Relaxed surfaces of Cd2TeZnSe2 (P3m1)

Miller indices refer to the conventional cell with roughly a = 4.3 Å, c = 10.6 Å. A slab's termination, or an adsorbate's site, needn't be the most stable one. Unless it was free, the lattice is the bulk crystal's, which may come from another functional.

A (11-20) slab (10 Cd, 10 Se, 5 Te and 5 Zn atoms), relaxed in r2SCAN+rVV10:
30
Lattice="7.4654 0 0 0 10.5468 0 0 0 23.0003" pbc="T T F"
Te 3.704 2.848 6.993
Se 6.193 6.118 6.995
Se 1.224 9.665 7.009
Cd 3.459 0.201 7.72
Zn 5.955 3.867 7.702
Cd 0.968 7.195 7.69
Cd 5.092 6.91 9.246
Zn 2.615 3.596 9.259
Cd 0.117 10.463 9.256
Te 0.103 2.741 9.364
Se 2.588 6.049 9.361
Se 5.085 9.56 9.361
Te 3.801 2.757 11.5
Zn 6.303 3.633 11.5
Se 6.28 6.084 11.5
Cd 1.329 6.946 11.5
Se 1.309 9.601 11.5
Cd 3.826 10.471 11.5
Te 0.103 2.741 13.637
Se 2.588 6.049 13.64
Se 5.085 9.56 13.639
Zn 2.615 3.596 13.742
Cd 0.117 10.463 13.745
Cd 5.092 6.91 13.754
Cd 3.459 0.201 15.28
Zn 5.955 3.867 15.298
Cd 0.968 7.195 15.311
Te 3.704 2.848 16.008
Se 6.193 6.118 16.005
Se 1.224 9.665 15.991

A (01-14) slab (10 Cd, 10 Se, 5 Te and 5 Zn atoms), relaxed in r2SCAN+rVV10 with the first 6 atoms held:
30
Lattice="4.3101 0 0 0 18.2801 0 0 0 23.1622" pbc="T T F"
Te 0 7.719 11.497
Zn 2.155 9.237 11.505
Cd 2.155 3.047 11.642
Se 0 1.51 11.661
Se 0 13.694 11.665
Cd 2.155 15.219 11.663
Te 0 1.505 6.999
Se 0 7.463 7.164
Se 0 13.579 7.172
Zn 2.155 2.709 7.743
Cd 2.155 8.698 7.851
Cd 2.155 14.809 7.875
Zn 0 6.242 9.257
Cd 0 0.075 9.409
Te 2.155 4.706 9.37
Cd 0 12.224 9.422
Se 2.155 10.677 9.524
Se 2.155 16.796 9.538
Te 2.155 10.801 13.627
Zn 0 12.342 13.736
Se 2.155 4.6 13.785
Se 2.155 16.782 13.797
Cd 0 0.051 13.914
Cd 0 6.153 13.891
Zn 2.155 14.918 15.283
Cd 2.155 8.709 15.437
Cd 2.155 2.624 15.462
Te 0 13.695 15.984
Se 0 1.396 16.164
Se 0 7.479 16.156

A (01-13) slab (10 Cd, 10 Se, 5 Te and 5 Zn atoms), relaxed in r2SCAN+rVV10 with the first 10 atoms held:
30
Lattice="4.3101 0 0 -2.1551 15.3828 0 0 0 26.538" pbc="T T F"
Se 0 7.82 11.459
Cd 2.155 9.33 11.67
Se 0 13.856 12.308
Cd -2.155 15.381 12.505
Te 2.155 4.644 13.015
Zn 0 6.146 13.236
Se 2.155 10.537 14.018
Cd 0 12.047 14.23
Se 0 1.191 14.868
Cd 2.155 2.715 15.064
Se 0 8.341 7.088
Te 0 14.565 7.719
Cd 2.155 9.404 7.939
Zn 0 0.252 8.647
Se 2.155 5.036 8.726
Cd 0 6.496 9.006
Se 2.155 11.216 9.839
Cd 0 12.752 9.836
Zn 2.155 3.543 10.525
Te 0 1.991 10.551
Te 0 7.488 15.544
Zn 2.155 9.01 15.915
Se 0 13.276 16.583
Cd 2.155 14.786 16.83
Cd 0 5.235 17.015
Se 2.155 3.882 17.559
Zn 0 11.253 17.832
Te 2.155 9.946 18.367
Cd 2.155 1.582 18.805
Se 0 0.319 19.327

A (10-10) slab (16 Cd, 16 Se, 8 Te and 8 Zn atoms), relaxed in r2SCAN+rVV10 with the first 20 atoms held:
48
Lattice="8.6203 0 0 0 10.5468 0 0 0 29.3107" pbc="T T F"
Zn 0 3.68 12.167
Zn 4.31 3.68 12.167
Se 0 6.121 12.167
Se 4.31 6.121 12.167
Cd 2.155 7.002 13.411
Cd 6.465 7.002 13.411
Se 2.155 9.641 13.411
Se 6.465 9.641 13.411
Te 0 2.811 14.655
Te 4.31 2.811 14.655
Cd 0 10.544 14.655
Cd 4.31 10.544 14.655
Zn 2.155 3.68 15.9
Zn 6.465 3.68 15.9
Se 2.155 6.121 15.9
Se 6.465 6.121 15.9
Cd 0 7.002 17.144
Cd 4.31 7.002 17.144
Se 0 9.641 17.144
Se 4.31 9.641 17.144
Te 0 3.029 6.987
Se 2.204 6.268 8.241
Se 6.417 6.268 8.241
Cd 0 0.769 8.333
Zn 1.709 4.053 8.722
Zn 6.911 4.053 8.722
Se 4.31 9.698 9.357
Cd 0 6.841 9.538
Cd 4.31 7.052 9.655
Se 0 9.504 10.002
Te 2.16 2.749 10.913
Te 6.46 2.749 10.913
Cd 2.391 10.403 10.913
Cd 6.23 10.403 10.913
Te 2.239 2.796 18.382
Te 6.381 2.796 18.382
Cd 2.134 10.501 18.482
Cd 6.486 10.501 18.482
Zn 0 3.81 19.061
Se 4.31 6.045 19.617
Se 0 6.122 19.703
Zn 4.31 3.556 19.981
Cd 2.245 7.412 20.33
Cd 6.376 7.412 20.33
Se 1.974 9.812 21.009
Se 6.646 9.812 21.009
Cd 4.31 0.362 21.504
Te 4.31 2.916 22.383
